Relaxed structures from a DFT study of Y on Ru's site at the prismatic ⟨a⟩ edge dislocation in Ru (P63/mmc)

They can include metastable forms and reference structures, such as a clean host or a free molecule. Learned potentials proposed many of the starting structures, and made any amorphous part.

The defect in the dipole's cell (Ru647Y), relaxed in PBEsol with the first 418 atoms held:
648
Lattice="36.5623 0 0 1.2785 27.9945 0 0 0 8.4954" pbc="T T T"
Ru 16.396 1.511 0.001
Ru 13.59 1.647 0.001
Ru 35.95 1.571 0.001
Ru 2.203 1.706 0.001
Ru 5.069 1.844 0.001
Ru 10.767 1.772 0.001
Ru 7.897 1.909 0.001
Ru 20.654 3.629 0.001
Ru 17.89 3.741 0.001
Ru 31.65 3.666 0.001
Ru 34.426 3.784 0.001
Ru 0.657 3.914 0.001
Ru 15.121 3.865 0.001
Ru 12.313 3.998 0.001
Ru 3.474 4.056 0.001
Ru 9.509 4.143 0.001
Ru 6.395 4.243 0.001
Ru 22.066 5.915 0.001
Ru 24.777 5.869 0.001
Ru 27.488 5.876 0.001
Ru 30.207 5.932 0.001
Ru 19.352 6 0.001
Ru 32.933 6.026 0.001
Ru 16.627 6.112 0.001
Ru 35.669 6.143 0.001
Ru 13.882 6.231 0.001
Ru 1.887 6.271 0.001
Ru 4.671 6.44 0
Ru 8.126 6.424 0.002
Ru 11.076 6.373 0.001
Ru 23.445 8.224 0.001
Ru 26.122 8.202 0.002
Ru 28.802 8.229 0.001
Ru 20.774 8.295 0.001
Ru 31.477 8.304 0.001
Ru 18.115 8.397 0.001
Ru 34.137 8.417 0.001
Ru 15.479 8.521 0.001
Ru 36.764 8.554 0.001
Ru 2.775 8.739 0.001
Ru 12.884 8.674 0.001
Ru 5.314 8.927 0
Ru 10.343 8.872 0.001
Ru 7.816 8.973 0
Ru 24.787 10.545 0.002
Ru 27.44 10.544 0.001
Ru 22.142 10.601 0.001
Ru 30.089 10.6 0.002
Ru 19.509 10.702 0.001
Ru 32.725 10.705 0.001
Ru 16.89 10.828 0.001
Ru 35.343 10.842 0.001
Ru 1.378 11.002 0.001
Ru 14.286 10.968 0.001
Ru 11.699 11.111 0
Ru 3.963 11.15 0
Ru 9.12 11.232 0
Ru 6.54 11.268 0
Ru 20.863 13.015 0.002
Ru 18.256 13.143 0.001
Ru 33.964 13.14 0.001
Ru 15.657 13.281 0.001
Ru 36.562 13.297 0.001
Ru 2.6 13.446 0.001
Ru 13.059 13.422 0.001
Ru 10.453 13.534 0
Ru 5.211 13.555 0
Ru 7.834 13.588 0
Ru 17.01 15.596 0.001
Ru 1.245 15.732 0.001
Ru 14.404 15.726 0.001
Ru 3.868 15.844 0.001
Ru 11.784 15.834 0.001
Ru 6.508 15.903 0
Ru 9.151 15.898 0
Ru 15.769 18.034 0.001
Ru 2.503 18.141 0.001
Ru 13.133 18.141 0.001
Ru 5.159 18.216 0.001
Ru 7.822 18.243 0
Ru 10.483 18.217 0.001
Ru 14.523 20.439 0.001
Ru 3.776 20.514 0.001
Ru 11.845 20.524 0.001
Ru 6.469 20.566 0.001
Ru 9.158 20.57 0.001
Ru 15.982 22.708 0.001
Ru 2.343 22.786 0.001
Ru 13.249 22.813 0.001
Ru 5.077 22.868 0.001
Ru 7.804 22.904 0.001
Ru 10.526 22.884 0.001
Ru 3.651 25.136 0.001
Ru 14.694 25.067 0.001
Ru 6.417 25.216 0.001
Ru 9.171 25.229 0.001
Ru 11.925 25.176 0.001
Ru 16.175 27.292 0.001
Ru 2.173 27.36 0.001
Ru 13.38 27.418 0.001
Ru 4.981 27.483 0.001
Ru 10.567 27.534 0.001
Ru 7.786 27.562 0.001
Ru 14.957 0.839 2.125
Ru 0.827 0.902 2.125
Ru 3.659 1.037 2.125
Ru 12.157 0.965 2.125
Ru 6.496 1.134 2.125
Ru 9.307 1.102 2.125
Ru 19.245 2.928 2.125
Ru 16.472 3.05 2.125
Ru 33.07 2.978 2.125
Ru 35.86 3.106 2.125
Ru 2.108 3.243 2.125
Ru 13.678 3.187 2.125
Ru 10.872 3.315 2.124
Ru 4.968 3.399 2.125
Ru 7.934 3.515 2.124
Ru 23.413 5.112 2.125
Ru 26.134 5.093 2.125
Ru 28.861 5.13 2.125
Ru 20.689 5.183 2.125
Ru 31.595 5.213 2.125
Ru 17.957 5.288 2.125
Ru 34.339 5.323 2.125
Ru 0.541 5.446 2.125
Ru 15.217 5.404 2.125
Ru 12.43 5.527 2.125
Ru 3.346 5.568 2.125
Ru 6.318 5.638 2.125
Ru 9.603 5.611 2.124
Ru 24.779 7.427 2.125
Ru 27.469 7.432 2.125
Ru 22.092 7.472 2.125
Ru 30.161 7.484 2.125
Ru 19.414 7.556 2.125
Ru 32.845 7.577 2.125
Ru 16.748 7.666 2.125
Ru 35.508 7.695 2.125
Ru 1.57 7.84 2.125
Ru 14.112 7.795 2.125
Ru 4.108 8.04 2.125
Ru 6.596 8.019 2.122
Ru 11.534 7.96 2.124
Ru 9.025 8.075 2.125
Ru 23.453 9.779 2.125
Ru 26.115 9.755 2.125
Ru 28.778 9.782 2.125
Ru 20.803 9.855 2.125
Ru 31.433 9.858 2.125
Ru 18.169 9.961 2.125
Ru 34.069 9.974 2.125
Ru 15.552 10.085 2.125
Ru 36.681 10.11 2.125
Ru 12.957 10.219 2.124
Ru 2.706 10.267 2.124
Ru 5.28 10.43 2.124
Ru 10.38 10.374 2.124
Ru 7.823 10.495 2.124
Ru 22.152 12.162 2.125
Ru 19.533 12.269 2.125
Ru 32.691 12.267 2.125
Ru 16.926 12.399 2.125
Ru 35.298 12.409 2.125
Ru 14.328 12.541 2.125
Ru 1.331 12.571 2.125
Ru 3.927 12.704 2.124
Ru 11.735 12.678 2.124
Ru 6.529 12.803 2.124
Ru 9.135 12.777 2.124
Ru 18.28 14.714 2.125
Ru 15.679 14.852 2.125
Ru 36.534 14.86 2.125
Ru 2.579 14.997 2.124
Ru 13.073 14.981 2.124
Ru 5.198 15.096 2.124
Ru 7.83 15.126 2.124
Ru 10.457 15.081 2.124
Ru 17.046 17.167 2.125
Ru 1.212 17.295 2.125
Ru 14.427 17.294 2.125
Ru 3.847 17.399 2.124
Ru 11.796 17.395 2.124
Ru 6.497 17.454 2.124
Ru 9.149 17.451 2.124
Ru 15.822 19.598 2.125
Ru 2.46 19.695 2.125
Ru 13.163 19.7 2.124
Ru 5.136 19.769 2.124
Ru 7.815 19.795 2.124
Ru 10.493 19.772 2.124
Ru 14.585 21.995 2.125
Ru 3.73 22.066 2.125
Ru 6.45 22.121 2.124
Ru 9.16 22.127 2.124
Ru 11.872 22.081 2.124
Ru 2.289 24.333 2.125
Ru 16.049 24.255 2.125
Ru 5.052 24.422 2.124
Ru 10.537 24.442 2.125
Ru 13.284 24.367 2.125
Ru 7.796 24.463 2.124
Ru 17.544 26.485 2.125
Ru 14.748 26.611 2.125
Ru 37.363 26.559 2.125
Ru 3.606 26.682 2.125
Ru 11.949 26.733 2.125
Ru 6.4 26.777 2.125
Ru 9.174 26.795 2.124
Ru 16.396 1.511 4.249
Ru 13.59 1.647 4.249
Ru 35.95 1.571 4.249
Ru 2.203 1.706 4.249
Ru 5.069 1.844 4.248
Ru 10.767 1.772 4.249
Ru 7.897 1.909 4.248
Ru 20.654 3.629 4.249
Ru 17.89 3.741 4.249
Ru 31.65 3.666 4.249
Ru 34.426 3.784 4.249
Ru 0.657 3.914 4.249
Ru 15.121 3.864 4.249
Ru 12.313 3.998 4.249
Ru 3.474 4.056 4.248
Ru 9.509 4.143 4.249
Ru 6.395 4.243 4.249
Ru 22.066 5.915 4.249
Ru 24.777 5.869 4.249
Ru 27.488 5.876 4.249
Ru 30.207 5.932 4.249
Ru 19.352 6 4.249
Ru 32.933 6.026 4.249
Ru 16.627 6.112 4.249
Ru 35.669 6.143 4.249
Ru 13.882 6.231 4.248
Ru 1.887 6.271 4.248
Ru 4.671 6.439 4.248
Ru 8.126 6.424 4.25
Ru 11.076 6.373 4.249
Ru 23.445 8.224 4.249
Ru 26.122 8.202 4.249
Ru 28.802 8.229 4.249
Ru 20.774 8.295 4.249
Ru 31.477 8.304 4.249
Ru 18.115 8.397 4.249
Ru 34.137 8.417 4.249
Ru 15.479 8.521 4.249
Ru 36.764 8.554 4.249
Ru 2.775 8.739 4.248
Ru 12.884 8.674 4.248
Ru 5.314 8.927 4.248
Ru 10.343 8.872 4.249
Ru 7.816 8.973 4.247
Ru 24.787 10.545 4.249
Ru 27.44 10.544 4.249
Ru 22.142 10.601 4.249
Ru 30.089 10.6 4.249
Ru 19.509 10.702 4.249
Ru 32.725 10.705 4.249
Ru 16.89 10.828 4.249
Ru 35.343 10.842 4.249
Ru 1.378 11.002 4.248
Ru 14.286 10.968 4.249
Ru 11.699 11.111 4.248
Ru 3.963 11.15 4.248
Ru 9.12 11.232 4.248
Ru 6.54 11.268 4.248
Ru 20.863 13.015 4.249
Ru 18.256 13.143 4.249
Ru 33.964 13.14 4.249
Ru 15.657 13.281 4.249
Ru 36.562 13.297 4.249
Ru 2.6 13.446 4.248
Ru 13.059 13.422 4.248
Ru 10.453 13.534 4.248
Ru 5.211 13.555 4.248
Ru 7.834 13.588 4.248
Ru 17.01 15.596 4.249
Ru 1.245 15.732 4.248
Ru 14.404 15.726 4.248
Ru 3.868 15.844 4.248
Ru 11.784 15.834 4.248
Ru 6.508 15.903 4.248
Ru 9.151 15.898 4.248
Ru 15.769 18.034 4.249
Ru 2.503 18.141 4.248
Ru 13.133 18.141 4.248
Ru 5.159 18.216 4.248
Ru 7.822 18.243 4.248
Ru 10.483 18.217 4.248
Ru 14.523 20.439 4.248
Ru 3.776 20.514 4.248
Ru 11.845 20.524 4.248
Ru 6.469 20.566 4.248
Ru 9.158 20.57 4.248
Ru 15.982 22.708 4.249
Ru 2.343 22.786 4.249
Ru 13.249 22.813 4.248
Ru 5.077 22.868 4.248
Ru 7.804 22.904 4.248
Ru 10.526 22.884 4.248
Ru 3.651 25.136 4.249
Ru 14.694 25.067 4.249
Ru 6.417 25.216 4.248
Ru 9.171 25.229 4.248
Ru 11.925 25.176 4.248
Ru 16.175 27.292 4.249
Ru 2.173 27.36 4.249
Ru 13.38 27.418 4.249
Ru 4.981 27.483 4.249
Ru 10.567 27.534 4.248
Ru 7.786 27.562 4.248
Ru 14.957 0.839 6.372
Ru 0.827 0.902 6.372
Ru 3.659 1.037 6.372
Ru 12.157 0.965 6.373
Ru 6.496 1.134 6.372
Ru 9.307 1.102 6.372
Ru 19.245 2.928 6.373
Ru 16.472 3.05 6.373
Ru 33.07 2.978 6.373
Ru 35.86 3.106 6.372
Ru 2.108 3.243 6.372
Ru 13.678 3.187 6.373
Ru 10.872 3.315 6.372
Ru 4.968 3.399 6.372
Ru 7.934 3.515 6.372
Ru 23.413 5.112 6.373
Ru 26.134 5.093 6.373
Ru 28.861 5.13 6.373
Ru 20.689 5.183 6.373
Ru 31.595 5.213 6.373
Ru 17.957 5.288 6.373
Ru 34.339 5.323 6.372
Ru 0.541 5.446 6.372
Ru 15.217 5.404 6.373
Ru 12.43 5.527 6.373
Ru 3.346 5.568 6.373
Ru 6.318 5.638 6.373
Ru 9.602 5.611 6.372
Ru 24.779 7.427 6.373
Ru 27.469 7.432 6.373
Ru 22.092 7.472 6.373
Ru 30.161 7.484 6.373
Ru 19.414 7.556 6.373
Ru 32.845 7.577 6.372
Ru 16.748 7.666 6.373
Ru 35.508 7.695 6.373
Ru 1.57 7.84 6.373
Ru 14.112 7.795 6.372
Ru 4.108 8.04 6.372
Ru 6.596 8.019 6.37
Ru 11.534 7.96 6.372
Ru 9.025 8.075 6.372
Ru 23.453 9.779 6.373
Ru 26.115 9.755 6.373
Ru 28.778 9.782 6.373
Ru 20.803 9.855 6.373
Ru 31.433 9.858 6.373
Ru 18.169 9.961 6.373
Ru 34.069 9.974 6.373
Ru 15.552 10.085 6.372
Ru 36.681 10.11 6.372
Ru 12.957 10.219 6.372
Ru 2.706 10.267 6.372
Ru 5.28 10.43 6.371
Ru 10.38 10.374 6.372
Ru 7.823 10.495 6.371
Ru 22.152 12.162 6.373
Ru 19.533 12.269 6.373
Ru 32.691 12.267 6.373
Ru 16.926 12.399 6.372
Ru 35.298 12.409 6.372
Ru 14.328 12.541 6.372
Ru 1.331 12.571 6.372
Ru 3.927 12.704 6.372
Ru 11.735 12.678 6.372
Ru 6.529 12.803 6.371
Ru 9.135 12.777 6.371
Ru 18.28 14.714 6.372
Ru 15.679 14.852 6.372
Ru 36.534 14.86 6.372
Ru 2.579 14.997 6.372
Ru 13.073 14.981 6.372
Ru 5.198 15.096 6.371
Ru 7.83 15.126 6.372
Ru 10.457 15.081 6.371
Ru 17.046 17.167 6.372
Ru 1.212 17.295 6.372
Ru 14.427 17.294 6.372
Ru 3.847 17.399 6.372
Ru 11.796 17.395 6.372
Ru 6.497 17.454 6.372
Ru 9.149 17.451 6.372
Ru 15.822 19.598 6.372
Ru 2.46 19.695 6.372
Ru 13.163 19.7 6.372
Ru 5.136 19.769 6.372
Ru 7.815 19.795 6.372
Ru 10.493 19.772 6.372
Ru 14.585 21.995 6.372
Ru 3.73 22.066 6.372
Ru 6.45 22.121 6.372
Ru 9.16 22.127 6.372
Ru 11.872 22.081 6.372
Ru 2.289 24.333 6.372
Ru 16.049 24.255 6.372
Ru 5.052 24.422 6.372
Ru 10.537 24.442 6.372
Ru 13.284 24.367 6.372
Ru 7.796 24.463 6.372
Ru 17.544 26.485 6.372
Ru 14.748 26.611 6.372
Ru 37.363 26.559 6.372
Ru 3.606 26.682 6.372
Ru 11.949 26.733 6.372
Ru 6.4 26.777 6.372
Ru 9.174 26.795 6.372
Ru 24.765 1.202 0.001
Ru 27.537 1.222 0.001
Ru 21.982 1.264 0.001
Ru 30.345 1.323 0.001
Ru 19.189 1.385 0.001
Ru 33.141 1.44 0.001
Ru 26.142 3.534 0.002
Ru 23.402 3.551 0.001
Ru 28.885 3.574 0.002
Ru 23.478 12.912 0.002
Ru 26.106 12.867 0.002
Ru 28.738 12.899 0.002
Ru 31.359 12.994 0.001
Ru 24.799 15.211 0.002
Ru 27.406 15.193 0.002
Ru 22.202 15.322 0.001
Ru 30.016 15.277 0.002
Ru 32.607 15.428 0.001
Ru 19.608 15.451 0.001
Ru 35.202 15.589 0.001
Ru 26.109 17.501 0.002
Ru 28.677 17.522 0.002
Ru 23.554 17.612 0.001
Ru 31.24 17.725 0.002
Ru 20.977 17.772 0.001
Ru 18.383 17.907 0.001
Ru 33.822 17.883 0.001
Ru 36.432 18.024 0.001
Ru 27.378 19.758 0.003
Ru 22.387 20.025 0.001
Ru 24.939 19.999 0
Ru 29.823 19.978 0.001
Ru 19.821 20.197 0.001
Ru 32.38 20.16 0.001
Ru 17.186 20.326 0.001
Ru 34.996 20.301 0.001
Ru 1.094 20.42 0.001
Ru 24.279 22.331 0.002
Y 27.431 22.298 0.001
Ru 30.674 22.401 0.002
Ru 21.461 22.472 0.001
Ru 18.707 22.588 0.001
Ru 33.416 22.557 0.001
Ru 36.171 22.675 0.001
Ru 25.833 24.581 0.002
Ru 29.082 24.646 0.001
Ru 23.054 24.678 0.001
Ru 20.229 24.815 0.001
Ru 31.841 24.759 0.002
Ru 17.463 24.946 0.001
Ru 34.665 24.897 0.001
Ru 37.433 25.021 0.001
Ru 27.433 26.824 0.002
Ru 24.63 26.914 0.001
Ru 21.773 27.026 0.001
Ru 30.293 26.979 0.001
Ru 33.125 27.097 0.001
Ru 18.974 27.163 0.001
Ru 35.93 27.233 0.001
Ru 26.148 0.424 2.124
Ru 23.367 0.469 2.128
Ru 28.974 0.535 2.124
Ru 20.553 0.578 2.124
Ru 31.771 0.64 2.124
Ru 17.762 0.706 2.125
Ru 34.583 0.773 2.125
Ru 22.012 2.819 2.125
Ru 24.771 2.766 2.126
Ru 27.519 2.782 2.126
Ru 30.293 2.868 2.124
Ru 24.785 12.097 2.126
Ru 27.429 12.093 2.125
Ru 30.068 12.152 2.126
Ru 26.101 14.407 2.125
Ru 28.726 14.44 2.126
Ru 23.482 14.461 2.127
Ru 31.34 14.545 2.126
Ru 20.877 14.573 2.124
Ru 33.938 14.702 2.125
Ru 27.396 16.73 2.129
Ru 24.814 16.76 2.122
Ru 29.983 16.834 2.127
Ru 22.236 16.886 2.125
Ru 19.647 17.021 2.125
Ru 32.565 16.992 2.126
Ru 35.16 17.154 2.125
Ru 26.109 19.04 2.136
Ru 28.637 19.042 2.131
Ru 23.594 19.129 2.106
Ru 21.048 19.32 2.128
Ru 31.164 19.266 2.121
Ru 33.74 19.441 2.126
Ru 18.455 19.471 2.125
Ru 36.365 19.581 2.125
Ru 22.759 21.594 2.116
Ru 32.097 21.722 2.128
Ru 20.032 21.765 2.125
Ru 17.298 21.879 2.124
Ru 34.846 21.855 2.125
Ru 1.011 21.97 2.125
Ru 24.363 23.817 2.115
Ru 30.475 23.93 2.116
Ru 21.607 24.006 2.121
Ru 18.801 24.129 2.126
Ru 33.305 24.093 2.125
Ru 36.083 24.213 2.125
Ru 25.991 26.077 2.145
Ru 23.175 26.22 2.127
Ru 28.931 26.178 2.126
Ru 31.741 26.298 2.126
Ru 20.33 26.35 2.124
Ru 34.568 26.432 2.125
Ru 29.331 21.527 2.192
Ru 27.621 23.885 2.229
Ru 25.877 21.6 2.46
Ru 24.771 1.197 4.249
Ru 27.535 1.214 4.249
Ru 21.982 1.263 4.249
Ru 30.351 1.33 4.249
Ru 19.189 1.387 4.249
Ru 33.141 1.441 4.249
Ru 26.142 3.535 4.249
Ru 23.401 3.552 4.249
Ru 28.888 3.576 4.249
Ru 23.478 12.912 4.249
Ru 26.105 12.868 4.249
Ru 28.738 12.899 4.249
Ru 31.357 12.997 4.249
Ru 24.799 15.218 4.249
Ru 27.407 15.191 4.249
Ru 22.199 15.316 4.249
Ru 30.013 15.286 4.249
Ru 32.607 15.425 4.249
Ru 19.608 15.452 4.249
Ru 35.201 15.589 4.249
Ru 26.11 17.495 4.249
Ru 23.552 17.621 4.249
Ru 28.66 17.552 4.25
Ru 31.237 17.729 4.249
Ru 20.976 17.77 4.249
Ru 18.384 17.906 4.249
Ru 33.821 17.884 4.249
Ru 36.432 18.024 4.249
Ru 24.901 19.878 4.249
Ru 29.827 19.934 4.249
Ru 22.402 20.035 4.25
Ru 19.819 20.203 4.249
Ru 32.372 20.16 4.249
Ru 17.185 20.327 4.249
Ru 34.996 20.303 4.249
Ru 1.095 20.421 4.249
Ru 24.178 22.359 4.249
Ru 27.73 22.402 4.249
Ru 30.65 22.426 4.249
Ru 21.461 22.466 4.249
Ru 18.699 22.589 4.249
Ru 33.421 22.557 4.249
Ru 36.172 22.675 4.249
Ru 25.904 24.439 4.249
Ru 29.097 24.649 4.249
Ru 23.048 24.69 4.249
Ru 20.236 24.812 4.249
Ru 31.84 24.758 4.249
Ru 17.46 24.948 4.248
Ru 34.665 24.898 4.249
Ru 37.434 25.022 4.249
Ru 27.445 26.838 4.249
Ru 24.617 26.895 4.249
Ru 21.769 27.031 4.249
Ru 30.318 26.994 4.249
Ru 33.122 27.098 4.249
Ru 18.974 27.162 4.249
Ru 35.932 27.233 4.249
Ru 27.333 19.969 4.252
Ru 25.871 21.597 6.041
Ru 29.332 21.527 6.306
Ru 27.619 23.885 6.268
Ru 26.148 0.424 6.374
Ru 23.367 0.469 6.37
Ru 28.974 0.535 6.374
Ru 20.553 0.578 6.374
Ru 31.77 0.64 6.374
Ru 17.762 0.706 6.372
Ru 34.582 0.773 6.372
Ru 22.012 2.819 6.373
Ru 24.771 2.766 6.372
Ru 27.519 2.782 6.372
Ru 30.293 2.868 6.374
Ru 24.785 12.097 6.373
Ru 27.429 12.093 6.373
Ru 30.068 12.152 6.373
Ru 26.101 14.407 6.373
Ru 28.726 14.44 6.372
Ru 23.482 14.46 6.371
Ru 31.34 14.545 6.372
Ru 20.877 14.573 6.374
Ru 33.938 14.702 6.373
Ru 27.396 16.729 6.37
Ru 24.814 16.76 6.375
Ru 29.983 16.834 6.372
Ru 22.236 16.886 6.373
Ru 19.647 17.022 6.373
Ru 32.565 16.992 6.372
Ru 35.16 17.154 6.372
Ru 26.109 19.038 6.363
Ru 28.637 19.042 6.368
Ru 23.594 19.128 6.392
Ru 21.048 19.32 6.37
Ru 31.164 19.266 6.377
Ru 33.74 19.441 6.372
Ru 18.455 19.471 6.372
Ru 36.365 19.581 6.373
Ru 22.761 21.595 6.381
Ru 32.097 21.722 6.37
Ru 20.033 21.765 6.373
Ru 17.298 21.879 6.373
Ru 34.846 21.855 6.372
Ru 1.012 21.97 6.372
Ru 24.364 23.818 6.382
Ru 30.476 23.93 6.383
Ru 21.607 24.006 6.376
Ru 18.801 24.129 6.371
Ru 33.304 24.093 6.372
Ru 36.083 24.213 6.373
Ru 25.992 26.077 6.354
Ru 23.175 26.221 6.37
Ru 28.931 26.178 6.373
Ru 31.741 26.297 6.372
Ru 20.33 26.35 6.373
Ru 34.568 26.432 6.373
